Relaxed crystal structures

Cu2InGaO4 (P-3m1), relaxed in HSE06:
{"group": "P-3m1", "cell": {"a": 3.143, "c": 11.542}, "sites": [["Cu", "2d", "1/3", "2/3", 0.258], ["In", "1a", 0, 0, 0], ["Ga", "1b", 0, 0, 0.5], ["O", "2d", "1/3", "2/3", 0.0981], ["O", "2d", "1/3", "2/3", 0.4181]]}

Cu2GaAlO4 (P-3m1), relaxed in HSE06:
{"group": "P-3m1", "cell": {"a": 2.917, "c": 11.366}, "sites": [["Cu", "2d", "1/3", "2/3", 0.2466], ["Al", "1a", 0, 0, 0], ["Ga", "1b", 0, 0, 0.5], ["O", "2d", "1/3", "2/3", 0.0831], ["O", "2d", "1/3", "2/3", 0.4099]]}

LiBe2GaS4 (I-4), relaxed in HSE06:
{"group": "I-4", "cell": {"a": 5.137, "c": 10.101}, "sites": [["Be", "2a", 0, 0, 0], ["Be", "2c", 0, 0.5, 0.25], ["Ga", "2b", 0, 0, 0.5], ["Li", "2d", 0, 0.5, 0.75], ["S", "8g", 0.2177, 0.2545, 0.1244]]}

Cu2ScGaO4 (C2/c), relaxed in HSE06:
{"group": "C2/c", "cell": {"a": 11.951, "b": 6.216, "c": 5.363, "beta": 107.41}, "sites": [["Ga", "4e", 0, 0.1211, 0.25], ["Sc", "4e", 0, 0.6297, 0.25], ["Cu", "8f", 0.2498, 0.1243, 0.74], ["O", "8f", 0.0882, 0.1132, 0.6312], ["O", "8f", 0.089, 0.6354, 0.6523]]}

Cu2ScGaO4 (P-3m1), relaxed in HSE06:
{"group": "P-3m1", "cell": {"a": 3.104, "c": 11.41}, "sites": [["Cu", "2d", "1/3", "2/3", 0.2537], ["Sc", "1a", 0, 0, 0], ["Ga", "1b", 0, 0, 0.5], ["O", "2d", "1/3", "2/3", 0.0928], ["O", "2d", "1/3", "2/3", 0.4159]]}

Cu2GaAlO4 (C2/c), relaxed in HSE06:
{"group": "C2/c", "cell": {"a": 11.843, "b": 5.842, "c": 5.049, "beta": 106.49}, "sites": [["Ga", "4e", 0, 0.1269, 0.25], ["Al", "4e", 0, 0.6226, 0.25], ["Cu", "8f", 0.2508, 0.1251, 0.7546], ["O", "8f", 0.0873, 0.1329, 0.6479], ["O", "8f", 0.0857, 0.6175, 0.6343]]}

ScGaAl2N4 (Cmc21), relaxed in HSE06:
{"group": "Cmc2_1", "cell": {"a": 6.452, "b": 11.215, "c": 5.1}, "sites": [["Sc", "4a", 0, 0.0884, 0.99], ["Ga", "4a", 0, 0.5852, -0.0061], ["Al", "8b", 0.2487, 0.332, -0.0034], ["N", "4a", 0, 0.0908, 0.4058], ["N", "4a", 0, 0.5857, 0.3815], ["N", "8b", 0.2375, 0.325, 0.3656]]}

Cu2ScGaO4 (P2/m), relaxed in HSE06:
{"group": "P2/m", "cell": {"a": 5.973, "b": 3.108, "c": 5.377, "beta": 107.5}, "sites": [["Ga", "1a", 0, 0, 0], ["Sc", "1f", 0, 0.5, 0.5], ["Cu", "1g", 0.5, 0, 0.5], ["Cu", "1e", 0.5, 0.5, 0], ["O", "2m", 0.1769, 0, 0.3788], ["O", "2n", 0.1771, 0.5, 0.9066]]}

Cu2GaAlO4 (Pbcn), relaxed in HSE06:
{"group": "Pbcn", "cell": {"a": 11.354, "b": 5.842, "c": 5.049}, "sites": [["Ga", "4c", 0, 0.1269, 0.25], ["Al", "4c", 0, 0.6226, 0.25], ["Cu", "8d", 0.2508, 0.1252, 0.5835], ["O", "8d", 0.0873, 0.1328, 0.5899], ["O", "8d", 0.0857, 0.6174, 0.5773]]}

Cu2GaAlO4 (Pc), relaxed in HSE06:
{"group": "Pn", "cell": {"a": 6.517, "b": 5.366, "c": 5.27, "beta": 89.89}, "sites": [["Ga", "2a", 0.125, 0.831, 0], ["Al", "2a", 0.877, 0.672, 0.4984], ["Cu", "2a", 0.6413, 0.7987, 0.0152], ["Cu", "2a", 0.3575, 0.6803, 0.5138], ["O", "2a", 0.0918, 0.8034, 0.3459], ["O", "2a", 0.9038, 0.6998, 0.8299], ["O", "2a", 0.6534, 0.8387, 0.4098], ["O", "2a", 0.3535, 0.6446, 0.9102]]}

Cu2GaAlO4 (P2/c), relaxed in HSE06:
{"group": "P2/c", "cell": {"a": 5.923, "b": 5.843, "c": 5.049, "beta": 106.55}, "sites": [["Ga", "2e", 0, 0.1272, 0.25], ["Al", "2e", 0, 0.6224, 0.25], ["Cu", "2f", 0.5, 0.8697, 0.25], ["Cu", "2f", 0.5, 0.3799, 0.25], ["O", "4g", 0.1738, 0.1329, 0.6478], ["O", "4g", 0.172, 0.6174, 0.6348]]}
